Relaxed structures from a DFT study of an O vacancy near the interface of amorphous SiO2 on amorphous InGaZnO4

They can include metastable forms and reference structures, such as a clean host or a free molecule. Learned potentials proposed many of the starting structures, and made any amorphous part.

A periodic cell (Ga40In40O299Si70Zn40, charge +2), relaxed in HSE06:
489
Lattice="11 11 0 -11 11 0 0 0 26.3236" pbc="T T T"
O -4.185 4.535 0.027
O -6.215 10.335 0.035
Si -1.661 10.12 0.059
Si 9.317 10.153 0.105
O -3.343 9.986 0.185
O 7.626 9.96 0.205
O -3.913 15.538 0.225
O -1.209 11.609 0.32
O 9.706 11.635 0.414
O 6.637 12.9 0.386
O -6.222 14.774 0.422
O 1.575 7.449 0.475
O -4.138 12.89 0.53
O 4.535 14.77 0.491
Zn 0.401 5.824 0.606
Zn 8.763 13.21 0.63
O 1.938 13.454 0.62
O 1.626 18.576 0.57
O 2.296 2.556 0.744
Ga 6.255 11.156 0.717
Zn -1.987 13.254 0.684
O 2.116 10.389 0.792
O -8.857 10.459 0.841
Ga -4.679 11.159 0.763
O -1.387 17.267 0.843
In -5.616 5.826 0.918
In 5.402 5.762 0.914
O -1.5 6.083 1.006
O -4.374 7.502 1.119
O 6.613 7.454 1.101
O -0.971 9.101 1.143
O -0.971 20.143 1.182
Zn 0.437 17.204 1.341
In -2.384 7.675 1.843
In -2.441 18.751 1.766
Ga 0.969 8.727 1.888
Zn 2.975 14.822 1.888
Ga 1.094 19.903 1.884
Zn 2.89 3.959 2.094
O -2.002 3.271 2.212
O 1.001 4.745 2.204
In 1.873 11.982 2.162
In -9.043 12.076 2.229
O -1.905 14.294 2.267
O 1.113 15.72 2.36
O -4.925 10.781 2.514
O 6.048 10.763 2.47
O 4.303 5.372 2.656
Zn 4.617 9.373 2.745
O 4.331 16.423 2.664
O 2.728 8.454 2.827
Zn -6.341 9.413 2.779
Ga -0.353 3.616 2.886
O -8.196 8.536 2.871
Ga -0.263 14.601 2.979
O 0.128 18.46 3.032
O -0.005 7.498 3.066
O -10.197 10.301 3.148
O 0.754 10.255 3.109
O -5.01 13.835 3.195
O 5.974 13.838 3.179
O 0.405 2.003 3.27
O 3.503 10.929 3.314
O 0.451 12.979 3.344
O -7.462 11.002 3.369
O 3.109 13.506 3.366
Zn -3.14 13.516 3.505
Zn 7.834 13.509 3.517
O -7.911 13.587 3.495
O -2.811 8.572 3.645
O 8.19 8.563 3.614
Zn 3.66 6.987 3.756
Ga -5.46 15.5 3.812
Ga 5.547 15.513 3.791
Zn 3.704 18.014 3.753
O -3.987 5.609 3.936
Zn 0.778 5.92 3.937
Zn -3.561 10.312 3.891
Zn 7.411 10.308 3.869
In 5.023 12.19 3.993
O -3.999 16.597 3.954
In -5.926 12.212 4.071
Ga -8.716 9.916 4.213
Ga 2.239 9.857 4.155
Zn 0.812 16.889 4.18
O -5.824 8.232 4.308
O 5.153 8.188 4.254
O 8.55 11.845 4.252
O -2.429 11.857 4.252
O -0.64 4.521 4.523
O -0.633 15.522 4.585
In -0.362 0.634 4.651
In -0.357 11.61 4.688
In -1.005 19.162 4.686
In -1.029 8.168 4.758
O 2.427 6.11 4.929
Zn -4.137 7.401 4.855
Zn 6.86 7.394 4.851
O 2.511 17.185 4.997
Ga 2.548 13.212 5.122
Ga -8.43 13.213 5.226
O -4.804 10.898 5.309
O 6.138 10.873 5.252
In -2.587 4.956 5.382
O -9.259 11.572 5.424
O 1.753 11.554 5.388
In -2.607 15.941 5.419
O -6.246 15.556 5.471
O 4.777 15.566 5.461
O -3.703 14.154 5.6
O 7.312 14.166 5.584
O -8.331 9.042 5.742
O 2.655 9.005 5.694
O -0.414 9.822 5.727
O -0.444 20.825 5.668
O -2.395 6.971 5.814
O -2.351 17.967 5.775
O -6.741 12.869 5.941
O 4.242 12.88 5.868
Zn -5.913 9.314 6.024
Zn 5.047 9.299 5.969
O 0.203 7 6.087
O 0.242 18.016 6.056
O 1.875 14.579 6.202
O -0.884 1.865 6.309
O 1.873 3.562 6.313
Ga 3.154 4.986 6.303
O -0.89 12.847 6.341
Ga 3.188 15.969 6.328
Zn -0.129 3.663 6.367
In -3.063 12.254 6.388
In 7.941 12.267 6.37
Zn -0.118 14.634 6.428
Ga 1.897 7.538 6.523
Ga 1.948 18.538 6.537
Ga 5.67 14.524 6.737
Ga -5.352 14.53 6.771
O 6.251 7.945 6.939
O -4.747 7.956 7
In 2.005 10.489 7.246
O -1.56 4.794 7.288
In -8.973 10.494 7.288
O -1.55 15.81 7.306
O 3.01 6.395 7.449
O 8.193 10.514 7.416
Ga -0.97 6.623 7.505
O -2.792 10.514 7.469
O 3.014 17.372 7.491
Ga -0.965 17.646 7.467
Zn -0.934 9.81 7.602
O -6.738 10.16 7.601
O 4.249 10.16 7.556
Ga 4.5 11.983 7.605
O -4.862 12.849 7.632
O 6.127 12.841 7.6
Zn -0.944 20.826 7.551
O -4.409 4.902 7.693
Ga -6.484 11.979 7.692
O -4.389 15.926 7.668
Ga -3.447 8.855 7.919
Ga 7.541 8.861 7.864
O -6.996 14.896 7.92
O 3.992 14.879 7.895
O 1.583 8.622 8.158
O -8.249 12.269 8.227
O 2.749 12.265 8.165
O -1.769 19.131 8.223
O 1.595 19.619 8.185
Zn -0.64 1.652 8.338
O -1.761 8.118 8.265
Zn -5.285 6.634 8.41
Zn 5.716 6.652 8.4
O -10.685 10.976 8.438
Zn -0.651 12.637 8.379
Ga 2.383 3.04 8.463
O 0.327 10.981 8.459
O -2.512 13.246 8.475
O 8.479 13.222 8.452
Ga 2.397 14.015 8.468
Ga -3.03 4.029 8.616
Ga -3.036 15.048 8.626
O 0.544 3.25 8.74
O 0.559 14.278 8.701
O 0.378 6.144 8.773
O 0.37 17.184 8.765
In 2.288 6.973 9.404
Ga -4.194 12.514 9.431
Ga 6.802 12.481 9.421
In 2.3 17.971 9.418
O -6.64 7.644 9.519
O 4.346 7.667 9.503
O -4.136 9.138 9.621
O 6.834 9.13 9.56
Ga -0.216 15.704 9.64
Ga -0.21 4.675 9.676
In -6.23 9.618 9.745
In 4.741 9.644 9.695
O -5.968 11.721 9.697
O 5.028 11.724 9.68
Zn -6.186 15.105 9.84
Zn 4.832 15.095 9.815
O -2.046 4.888 9.939
O -4.384 14.337 9.94
O 6.621 14.3 9.942
O -2.043 15.903 9.947
Zn 0.906 9.657 9.982
Zn 0.902 20.629 9.972
O -7.909 14.041 10.266
O 3.118 14.022 10.252
O -4.693 6.137 10.431
O -4.687 17.192 10.418
O 3.522 5.579 10.573
O 3.501 16.556 10.569
O -8.146 10.107 10.749
O 2.84 10.139 10.74
O 10.25 10.286 10.805
In 8.3 9.633 10.907
In -2.654 9.717 10.925
O -0.703 10.367 10.862
O -3.344 11.746 10.865
O 7.683 11.712 10.853
In -7.858 12.121 10.94
In 3.167 12.129 11.002
O 1.364 8.012 11.064
O 1.381 19.005 11.11
Ga -3.058 5.834 11.229
Ga -3.07 16.85 11.222
O 0.575 4.967 11.318
Ga -6.209 6.731 11.316
Ga 4.792 6.791 11.301
O 0.551 15.976 11.303
O -1.215 2.519 11.433
O -1.221 13.507 11.448
Zn 2.384 15.282 11.536
Zn 2.429 4.305 11.584
Ga -0.5 0.853 11.749
O -2.009 7.26 11.693
O -2.034 18.293 11.691
In -3.247 13.673 11.836
In 7.76 13.672 11.818
O 1.237 1.436 11.923
Ga -0.409 11.898 11.873
O 1.293 12.589 11.996
O -6.248 8.487 12.06
O 4.74 8.539 12.079
In 0.133 6.91 12.335
O -5.298 13.501 12.327
In 0.127 17.894 12.337
O 5.751 13.436 12.374
Zn -0.27 3.773 12.634
O -3.427 4.634 12.581
Zn -0.375 14.816 12.609
O -3.434 15.648 12.569
In -8.304 8.922 12.715
In 2.674 8.98 12.71
O -3.417 9.477 12.832
O 7.531 9.459 12.829
O -7.39 12.088 13.017
O 4.605 5.823 13.074
O 3.622 12.086 13.067
O 4.562 16.704 13.059
O 2.194 6.971 13.365
O -1.07 11.045 13.439
O 9.906 11.013 13.371
O 2.194 17.871 13.389
O 2.499 4.298 13.487
Zn -2.481 7.901 13.543
Ga -5.249 9.2 13.518
Si -5.892 12.523 13.51
O 2.452 15.169 13.469
O -0.704 5.452 13.619
Ga 5.719 9.183 13.586
O -5.067 11.125 13.64
Si 5.118 12.513 13.57
O -0.778 16.482 13.614
Zn -2.496 18.904 13.562
O -0.577 8.39 13.709
Zn 7.883 11.193 13.711
O -0.57 19.376 13.705
Si 3.132 5.74 13.849
O -9.649 10.208 13.822
O 1.368 10.171 13.802
O 5.911 11.105 13.797
Zn -3.09 11.208 13.76
In -5.103 15.217 13.828
In 5.939 15.213 13.88
Si 3.119 16.625 13.891
In -9.249 12.492 13.972
In 1.921 13.002 14.011
O -2.748 13.104 14.007
O 8.231 13.073 13.991
O -0.112 2.582 14.147
Si -0.167 9.88 14.18
O -0.108 13.683 14.161
Si -0.208 20.875 14.153
O -4.387 7.782 14.421
O 6.652 7.801 14.51
O -6.946 9.257 14.498
O 4.048 9.168 14.583
O -5.839 13.505 14.759
O 5.068 13.552 14.775
Si -1.523 2.511 14.952
Si -1.507 13.543 14.977
Si -1.25 5.433 15.129
Si -1.223 16.444 15.164
O -2.369 6.616 15.296
O -2.352 17.613 15.398
O -1.88 3.998 15.494
O -4.66 5.295 15.511
O 3.442 5.861 15.469
O -1.867 15.021 15.548
O -4.665 16.261 15.482
O 3.448 16.65 15.473
Si -4.004 6.718 15.591
Si -3.995 17.67 15.62
O -0.667 10.018 15.739
O -0.688 21.024 15.703
O -8.882 12.869 15.884
O 2.086 12.8 15.973
O -0.037 5.745 16.132
Si -6.929 9.669 16.078
O 0.073 16.742 16.062
O -1.312 1.533 16.218
Si 4.019 9.535 16.165
O -1.271 12.546 16.221
O -5.65 10.638 16.276
O 5.361 10.38 16.452
O 7.866 10.748 16.512
O -3.129 10.813 16.49
O -8.249 10.432 16.593
O 2.738 10.34 16.702
Si -1.516 11.019 16.679
Si 9.466 11.003 16.67
O -6.732 14.732 16.82
Si 3.47 5.09 16.851
O -6.692 8.408 17.034
Si 3.616 16.131 16.999
O 6.652 7.19 17.124
O -4.265 7.356 17.05
O 4.175 8.184 17.088
Si -8.543 11.946 17.127
O 4.315 14.699 17.062
Si -4.521 11.226 17.243
Si 2.438 11.876 17.207
Si 6.486 11.136 17.297
O 6.227 12.726 17.381
O -4.727 12.835 17.401
O 2.028 4.969 17.523
Si 0.5 5.536 17.61
O 2.114 16.059 17.616
Si 0.594 16.585 17.568
Si -6.108 13.587 17.778
Si 5.294 7.417 17.928
Si -5.668 7.468 17.851
Si 4.896 13.494 17.937
O 4.528 17.08 17.949
O 3.742 12.37 18.048
O -7.249 12.477 17.974
O 4.451 5.892 18.174
O -1.126 10.796 18.223
O 9.92 10.759 18.19
O -9.742 11.934 18.197
O 0.495 18.06 18.237
O 0.564 6.995 18.294
O 1.238 11.87 18.294
O -0.37 15.564 18.373
O -0.435 4.552 18.485
O -4.594 10.585 18.723
O 6.524 10.537 18.803
Si -0.073 0.702 19.043
Si -0.143 11.754 19.092
O -5.828 14.466 19.145
O -0.97 13.141 19.248
O -0.894 2.069 19.298
O -5.24 8.09 19.289
O 5.749 8.06 19.328
O 5.31 14.089 19.393
Si 4.514 4.843 19.601
O 2.546 19.092 19.581
O 2.593 7.938 19.707
Si -0.618 14.648 19.666
Si 1.086 18.407 19.686
Si -0.628 3.575 19.763
Si 1.046 7.43 19.753
Si -5.19 9.616 19.859
Si 5.867 9.599 19.918
O 3.031 4.672 20.131
O 0.129 8.608 20.329
O -6.726 9.932 20.267
O 4.316 9.916 20.252
O -10.684 11.037 20.447
O 3.135 15.08 20.49
O 1.252 17.027 20.49
O 0.122 19.417 20.502
O 0.756 3.554 20.602
O 0.153 11.178 20.577
O 0.683 14.512 20.603
O -1.78 15.337 20.594
O -1.836 4.074 20.735
O 5.345 5.631 20.689
Si 4.712 14.848 20.667
O 0.956 6.164 20.755
Si -7.703 8.787 20.839
Si 3.313 8.819 20.871
O 5.319 16.335 20.904
Si 1.697 4.764 21.039
Si 1.744 15.615 21.062
O -4.376 9.795 21.223
O 6.678 9.748 21.288
Si 0.59 9.816 21.308
Si 0.607 20.732 21.329
O 2.174 9.669 21.617
O -6.968 7.621 21.707
O -8.834 9.534 21.718
O 4.072 7.732 21.83
O 4.987 13.97 21.991
Si -6.023 6.369 22.097
Si 5.057 6.468 22.053
Si -2.095 15.144 22.153
Si -2.173 3.884 22.306
O -3.413 14.23 22.334
O 6.534 6.952 22.409
O -4.582 6.946 22.523
O 7.574 13.898 22.523
O 2.036 4.684 22.594
Si -4.152 10.328 22.733
O 1.792 15.826 22.654
O -0.173 20.889 22.713
O -0.072 9.65 22.75
Si 6.741 10.363 22.8
O -2.028 7.852 22.874
O -2.542 10.39 22.855
O 6.005 11.793 22.927
O -4.553 11.901 22.941
O -0.847 14.478 22.942
O -2.09 19.126 22.866
O -0.817 3.404 23.044
O -2.567 5.293 23.047
Si 6.104 13.395 22.991
O -2.32 16.526 23.019
O 8.315 10.666 23.083
O 4.454 5.487 23.206
Si -3.106 17.952 23.225
Si -3.172 6.789 23.252
O 4.255 16.524 23.317
Si -1.497 9.309 23.375
Si 9.438 9.566 23.415
Si -3.737 13.159 23.51
Si 3.007 5.019 23.823
O 6.141 9.315 23.842
O -4.84 9.417 23.846
Si 2.796 16.033 23.883
O -2.283 12.763 24.19
Si -0.892 13.643 24.324
O 5.756 13.921 24.488
Si -0.426 3.471 24.622
O 2.446 6.307 24.643
O 0.566 13.012 24.617
O -4.686 13.933 24.583
O 3.047 3.659 24.708
O 2.709 14.614 24.693
O 2.27 17.296 24.788
O -3.425 17.932 24.823
O 0.765 2.421 24.914
O -3.432 6.886 24.857
O 2.845 9.04 25.041
O -1.334 9.403 24.967
O -1.297 20.511 24.994
O -8.157 9.088 25.09
O -8.021 11.919 25.137
O 2.912 11.867 25.08
O -0.126 4.973 25.186
Si 2.035 13.252 25.328
Si 2.302 2.394 25.446
O -1.869 3.204 25.357
In -4.801 8.466 25.616
In 6.115 8.469 25.648
O -1.242 14.61 25.601
In -2.294 16.364 25.634
In -2.339 5.254 25.692
Si 2.765 7.528 25.664
Si 2.756 18.563 25.697
Si 3.134 10.438 25.856
Si -7.82 10.481 25.901
O -6.68 7.252 26.103
Si 5.868 14.218 26.071
O 4.316 7.239 26.158
Si -4.829 14.223 26.175
O 4.749 10.297 26.31

A periodic cell (Ga40In40O299Si70Zn40, charge +1, net moment 1 μB), relaxed in HSE06:
489
Lattice="11 11 0 -11 11 0 0 0 26.3236" pbc="T T T"
O -4.094 4.562 0.001
O -6.211 10.315 0
O 4.76 10.332 0.038
Si -1.677 10.079 0.067
Si 9.327 10.11 0.114
O -4.099 15.564 0.107
O -3.366 9.974 0.173
O 7.638 9.993 0.203
O -1.219 11.551 0.353
O 9.77 11.578 0.442
O 6.726 12.911 0.395
O 1.6 7.467 0.485
O -4.283 12.914 0.518
O 4.664 14.782 0.538
O 1.579 18.494 0.524
Zn -2.148 2.181 0.582
Zn 0.46 5.801 0.589
Zn -2.137 13.141 0.569
O -6.362 14.803 0.585
Zn 0.468 16.813 0.605
O 2.21 2.502 0.706
Ga -4.713 11.153 0.736
Ga 6.276 11.179 0.726
O 2.191 13.5 0.713
O 2.125 10.434 0.799
O -8.832 10.454 0.814
In -5.579 5.808 0.925
In 5.418 5.832 0.981
O -1.445 6.062 0.967
O -1.432 17.054 1.048
O -4.323 7.462 1.103
O -0.977 9.053 1.137
O 6.687 7.476 1.156
O -0.98 20.061 1.165
In -2.353 7.612 1.859
Ga 0.96 8.73 1.885
In -2.335 18.62 1.909
Ga 0.952 19.729 1.922
Zn 3.005 3.883 1.985
Zn 3.012 14.878 1.975
O -1.942 3.24 2.18
O 1.061 4.73 2.191
In -9.082 12.015 2.191
In 1.908 12.005 2.186
O -1.927 14.218 2.155
O 1.068 15.734 2.199
O -4.953 10.766 2.49
O 6.051 10.797 2.485
O 4.323 5.422 2.709
Zn -6.389 9.388 2.748
Zn 4.62 9.397 2.732
O 4.33 16.411 2.673
O 2.728 8.469 2.832
Ga -0.303 3.61 2.868
O -8.275 8.471 2.854
Ga -0.3 14.612 2.861
O -0.01 7.492 3.067
O -10.243 10.265 3.12
O 0.75 10.258 3.107
O -0.022 18.502 3.1
O -5.007 13.843 3.211
O 5.997 13.84 3.19
O 0.449 2.007 3.306
O 3.507 10.942 3.342
O 0.447 13.006 3.303
O -7.487 10.946 3.36
O -7.872 13.538 3.442
Zn -3.142 13.491 3.425
O 3.129 13.534 3.432
Zn 7.86 13.498 3.458
O -2.821 8.554 3.639
O 8.177 8.568 3.677
Zn 3.664 7.009 3.775
Ga -5.45 15.51 3.826
Ga 5.554 15.509 3.802
Zn 3.667 17.991 3.758
O -3.982 5.61 3.923
Zn 0.812 5.91 3.892
Zn -3.584 10.299 3.86
Zn 7.414 10.314 3.857
O -3.988 16.615 3.937
Zn 0.801 16.911 3.906
In -5.961 12.202 4.028
In 5.031 12.208 4.013
Ga -8.762 9.865 4.172
Ga 2.234 9.856 4.153
O -2.451 11.853 4.227
O 8.559 11.853 4.239
O -5.856 8.212 4.278
O 5.147 8.227 4.272
O -0.634 4.529 4.499
O -0.644 15.524 4.494
In -0.368 11.626 4.641
In -0.361 0.627 4.651
Zn -4.151 7.399 4.844
In -1.035 8.166 4.759
In -1.038 19.177 4.796
Zn 6.847 7.404 4.863
O 2.418 17.14 4.943
O 2.415 6.144 4.95
Ga -8.447 13.207 5.17
Ga 2.548 13.206 5.16
O -4.828 10.891 5.276
O 6.168 10.905 5.27
In -2.582 4.946 5.37
O -9.266 11.564 5.402
O 1.73 11.562 5.388
In -2.586 15.942 5.376
O -6.246 15.581 5.481
O 4.758 15.579 5.461
O -3.714 14.18 5.614
O 7.296 14.178 5.599
O -8.375 9.019 5.72
O 2.618 9.016 5.704
O -0.466 9.848 5.705
O -0.444 20.855 5.733
O -2.403 6.961 5.816
O -2.401 17.954 5.834
O -6.755 12.877 5.909
O 4.242 12.879 5.896
Zn -5.941 9.314 5.985
Zn 5.068 9.327 5.974
O 0.186 7.026 6.106
O 0.192 18.017 6.112
O 1.86 14.56 6.249
O -0.896 1.869 6.307
O 1.864 3.561 6.258
Zn -0.13 3.662 6.335
Ga 3.14 4.978 6.3
O -0.902 12.865 6.3
Zn -0.132 14.657 6.33
Ga 3.144 15.976 6.291
In -3.08 12.262 6.351
In 7.924 12.261 6.354
Ga 1.89 7.53 6.52
Ga 1.895 18.529 6.524
Ga 5.647 14.531 6.743
Ga -5.354 14.532 6.76
O -4.769 7.953 6.966
O 6.231 7.957 6.965
In 1.988 10.491 7.242
O -1.558 4.795 7.288
In -9.014 10.49 7.26
O -1.554 15.789 7.29
O 2.988 6.381 7.46
Ga -0.996 6.636 7.501
O -2.835 10.529 7.459
O 8.166 10.523 7.457
O 2.99 17.376 7.455
Ga -0.993 17.63 7.508
Zn -0.972 9.837 7.58
O -6.758 10.155 7.567
O 4.243 10.158 7.553
Ga -6.508 11.976 7.645
Ga 4.493 11.982 7.63
O -4.883 12.841 7.613
O 6.12 12.844 7.603
Zn -0.969 20.84 7.607
O -4.425 4.909 7.701
O -4.421 15.919 7.701
Ga -3.478 8.861 7.89
Ga 7.527 8.856 7.893
O -7.016 14.89 7.916
O 3.983 14.886 7.898
O 1.592 8.628 8.181
O -8.265 12.26 8.194
O 2.735 12.258 8.175
O 1.586 19.625 8.192
Zn -0.645 1.662 8.337
O -1.788 8.137 8.255
Zn -0.648 12.661 8.331
O -1.784 19.132 8.262
Zn -5.307 6.632 8.39
Zn 5.7 6.634 8.394
O 0.304 10.984 8.439
O -2.523 13.233 8.449
O 8.476 13.226 8.447
Ga 2.386 3.021 8.469
O -10.693 10.987 8.465
Ga 2.386 14.017 8.459
Ga -3.042 4.025 8.605
Ga -3.036 15.033 8.602
O 0.554 3.26 8.738
O 0.555 14.258 8.739
O 0.35 6.173 8.79
O 0.354 17.169 8.791
In 2.282 6.97 9.404
Ga -4.205 12.488 9.4
Ga 6.802 12.476 9.396
In 2.283 17.967 9.404
O -6.653 7.636 9.502
O 4.348 7.643 9.512
O -4.165 9.122 9.596
O 6.832 9.111 9.597
Ga -0.224 4.684 9.653
In -6.263 9.618 9.703
In 4.74 9.627 9.679
O -5.982 11.712 9.684
O 5.02 11.713 9.668
Ga -0.221 15.681 9.658
Zn -6.18 15.092 9.83
Zn 4.823 15.09 9.809
O -2.056 4.87 9.937
O -4.383 14.307 9.935
O 6.613 14.291 9.941
O -2.055 15.888 9.935
Zn 0.905 9.641 9.963
Zn 0.907 20.632 9.988
O -7.893 14.02 10.268
O 3.117 14.012 10.252
O -4.714 6.121 10.437
O -4.706 17.142 10.438
O 3.488 5.566 10.584
O 3.481 16.555 10.563
O -8.153 10.113 10.75
O 2.851 10.112 10.733
O -0.707 10.334 10.85
O -3.342 11.725 10.834
O 7.652 11.698 10.831
In -2.666 9.695 10.884
In 8.322 9.662 10.912
O 10.284 10.31 10.867
In -7.851 12.111 10.988
In 3.168 12.11 10.986
O 1.365 7.998 11.085
O 1.378 18.987 11.107
Ga -3.08 5.811 11.222
Ga -3.068 16.838 11.216
O 0.532 4.953 11.323
Ga -6.23 6.723 11.313
Ga 4.779 6.755 11.306
O 0.529 15.966 11.325
O -1.235 2.471 11.447
O -1.214 13.491 11.445
Zn 2.367 4.285 11.539
Zn 2.365 15.275 11.519
O -2.025 7.238 11.678
O -2.035 18.276 11.693
Ga -0.409 11.873 11.849
In 7.739 13.631 11.806
In -3.241 13.657 11.793
Ga -0.428 0.858 11.854
O 1.274 1.55 11.992
O 1.295 12.547 11.983
O -6.27 8.466 12.065
O 4.731 8.482 12.104
In 0.107 6.896 12.325
O 5.744 13.421 12.38
O -5.262 13.494 12.354
In 0.122 17.896 12.358
Zn -0.436 3.807 12.608
O -3.414 4.601 12.575
Zn -0.406 14.818 12.622
O -3.39 15.627 12.571
In -8.316 8.898 12.727
In 2.673 8.923 12.703
O -3.43 9.467 12.797
O 7.527 9.466 12.826
O 4.59 5.719 13.074
O -7.381 12.143 13.061
O 3.624 12.062 13.056
O 4.554 16.677 13.064
O 2.188 6.863 13.349
O -1.058 11.024 13.423
O 9.917 11.013 13.431
O 2.185 17.835 13.391
O 2.489 4.181 13.49
Zn -2.5 7.888 13.521
Ga -5.252 9.184 13.508
Si -5.865 12.522 13.533
O 2.448 15.138 13.453
O -0.751 5.467 13.637
Ga 5.726 9.173 13.582
O -5.063 11.113 13.647
Si 5.112 12.496 13.575
Zn -2.506 18.903 13.554
O -0.602 8.363 13.701
Zn -3.081 11.192 13.715
O -0.764 16.478 13.653
O -0.612 19.359 13.731
O -9.641 10.107 13.774
O 1.371 10.102 13.798
O 5.914 11.095 13.816
Zn 7.898 11.181 13.756
In -5.03 15.197 13.85
Si 3.132 5.653 13.855
In 5.941 15.194 13.876
Si 3.11 16.591 13.89
In 1.897 2.017 13.981
In 1.925 13.007 13.98
O -2.746 13.082 13.997
O 8.225 13.075 14.013
O -0.14 2.662 14.154
Si -0.171 9.849 14.166
O -0.108 13.67 14.155
Si -0.173 20.851 14.169
O -4.364 7.756 14.39
O 6.669 7.789 14.509
O -6.917 9.241 14.509
O 4.06 9.136 14.58
O -5.827 13.508 14.782
O 5.057 13.541 14.776
Si -1.535 2.522 14.977
Si -1.506 13.52 14.969
Si -1.263 5.436 15.162
Si -1.228 16.422 15.196
O -2.369 6.62 15.366
O -2.353 17.589 15.441
O -1.9 4.005 15.537
O -4.66 5.286 15.502
O 3.424 5.783 15.47
O -1.884 14.993 15.545
O -4.684 16.272 15.505
O 3.414 16.603 15.477
Si -4.013 6.712 15.594
Si -3.988 17.672 15.64
O -0.673 9.989 15.723
O -0.643 21.009 15.731
O 2.14 12.798 15.934
O -8.904 12.996 15.956
O -0.007 5.731 16.125
Si -6.935 9.701 16.072
O 0.046 16.694 16.13
O -1.303 1.524 16.224
Si 4.034 9.508 16.159
O -1.255 12.521 16.207
O -5.641 10.647 16.294
O 5.387 10.33 16.462
O -8.249 10.51 16.523
O 7.887 10.723 16.526
O -3.122 10.807 16.5
O 2.758 10.329 16.675
Si -1.508 10.997 16.668
Si 9.492 10.988 16.676
Si 3.489 5.08 16.889
O -6.712 14.725 16.866
O -4.337 7.375 17.026
Si 3.585 16.097 17.008
O 6.654 7.209 17.137
O 4.161 8.152 17.082
O -6.753 8.457 17.065
Si -8.548 11.991 17.129
O 4.349 14.698 17.084
Si 2.472 11.87 17.167
Si 6.502 11.11 17.304
Si -4.507 11.219 17.262
O 6.248 12.702 17.362
O -4.718 12.827 17.445
O 2.049 5.008 17.572
Si 0.509 5.545 17.617
O 2.088 15.962 17.63
Si 0.581 16.539 17.631
Si -5.73 7.486 17.845
Si -6.097 13.578 17.829
Si 5.292 7.419 17.94
Si 4.924 13.473 17.933
O 4.461 17.101 17.934
O 3.77 12.349 18.023
O -7.248 12.476 18.002
O 4.475 5.887 18.199
O -1.093 10.768 18.204
O 9.921 10.756 18.205
O -9.735 11.915 18.211
O 1.26 11.875 18.231
O 0.519 7.003 18.31
O 0.563 18.025 18.278
O -0.414 4.527 18.459
O -0.42 15.597 18.488
O -4.556 10.564 18.734
O 6.502 10.541 18.824
Si -0.105 11.746 19.046
Si -0.064 0.683 19.063
O -0.933 13.121 19.207
O -5.824 14.462 19.194
O -0.871 2.057 19.327
O -5.264 8.082 19.284
O 5.723 8.073 19.338
O 5.34 14.041 19.4
Si 4.546 4.854 19.646
O 2.592 19.116 19.594
O 2.549 7.963 19.712
Si -0.664 14.608 19.737
Si 1.159 18.378 19.722
Si -0.595 3.571 19.753
Si 1.007 7.441 19.77
Si -5.156 9.6 19.871
Si 5.835 9.607 19.942
O 3.067 4.719 20.194
O 4.28 9.915 20.281
O -6.677 9.96 20.301
O 0.087 8.603 20.377
O -10.688 10.999 20.462
O 0.233 11.185 20.519
O 3.12 14.945 20.464
O 1.381 17.01 20.536
O 0.175 19.369 20.535
O 0.797 3.56 20.582
O -1.801 4.111 20.702
O 5.402 5.647 20.715
O 0.641 14.524 20.671
Si 4.709 14.816 20.652
O -1.895 15.122 20.675
O 0.939 6.164 20.758
O 5.247 16.338 20.821
Si -7.665 8.815 20.855
Si 3.28 8.81 20.897
Si 1.704 4.782 21.062
Si 1.78 15.559 21.09
O -4.307 9.742 21.224
O 6.644 9.737 21.312
Si 0.567 9.838 21.317
Si 0.63 20.702 21.35
O -6.922 7.65 21.711
O -8.803 9.554 21.729
O 2.135 9.625 21.679
O 4.043 7.707 21.826
Si -5.979 6.381 22.035
O 5.021 14.001 22.007
Si 5.055 6.47 22.083
Si -2.127 3.949 22.276
Si -2.163 14.993 22.262
O -4.505 6.908 22.386
O 6.489 7.005 22.514
O 7.6 13.998 22.511
O -3.459 14.067 22.531
O 1.996 4.711 22.626
O -0.182 9.825 22.721
Si -4.271 10.329 22.741
O 1.91 15.73 22.684
O -0.15 20.828 22.735
O -2.085 8.002 22.804
Si 6.761 10.369 22.816
O -4.894 11.843 22.838
O 6.09 11.834 22.896
O -2.08 19.058 22.867
O -0.782 3.427 22.998
O -2.439 5.384 23.011
O -2.68 10.554 23.029
Si 6.157 13.433 22.99
O -0.831 14.456 23.003
O -2.441 16.441 22.968
O 8.351 10.614 23.052
O 4.433 5.46 23.196
Si -3.136 6.851 23.194
O 4.368 16.553 23.292
Si -3.104 17.89 23.255
Si -1.579 9.44 23.381
Si 9.449 9.498 23.414
Si -4.111 13.044 23.627
Si 2.992 5.03 23.845
O -4.914 9.334 23.81
O 6.135 9.388 23.904
Si 2.927 16.058 23.881
O 5.831 13.921 24.5
Si -0.394 3.461 24.576
O -5.147 13.889 24.596
Si -0.427 14.484 24.574
O 3.01 3.673 24.734
O 2.486 6.339 24.666
O 2.391 17.339 24.731
O 0.764 2.37 24.829
O -3.413 6.911 24.797
O 0.73 13.391 24.833
O 2.978 14.687 24.761
O -3.361 17.909 24.863
O -1.343 9.386 24.964
O -1.312 20.468 24.997
O -8.152 9.083 25.075
O 2.867 9.08 25.064
O -8.001 11.913 25.094
O 2.967 11.916 25.098
O -0.065 4.951 25.159
O -0.108 15.964 25.189
O -1.833 3.201 25.314
O -1.87 14.216 25.319
Si 2.28 2.362 25.413
Si 2.249 13.371 25.417
In -2.28 5.283 25.624
In -4.802 8.452 25.618
Si 2.805 7.566 25.686
In 6.234 8.455 25.674
In -2.286 16.278 25.72
Si 2.774 18.576 25.709
Si -7.818 10.479 25.878
Si 3.165 10.479 25.88
Si 5.972 14.236 26.079
O -6.674 7.284 26.186
O 4.354 7.288 26.189
Si -5.035 14.235 26.185
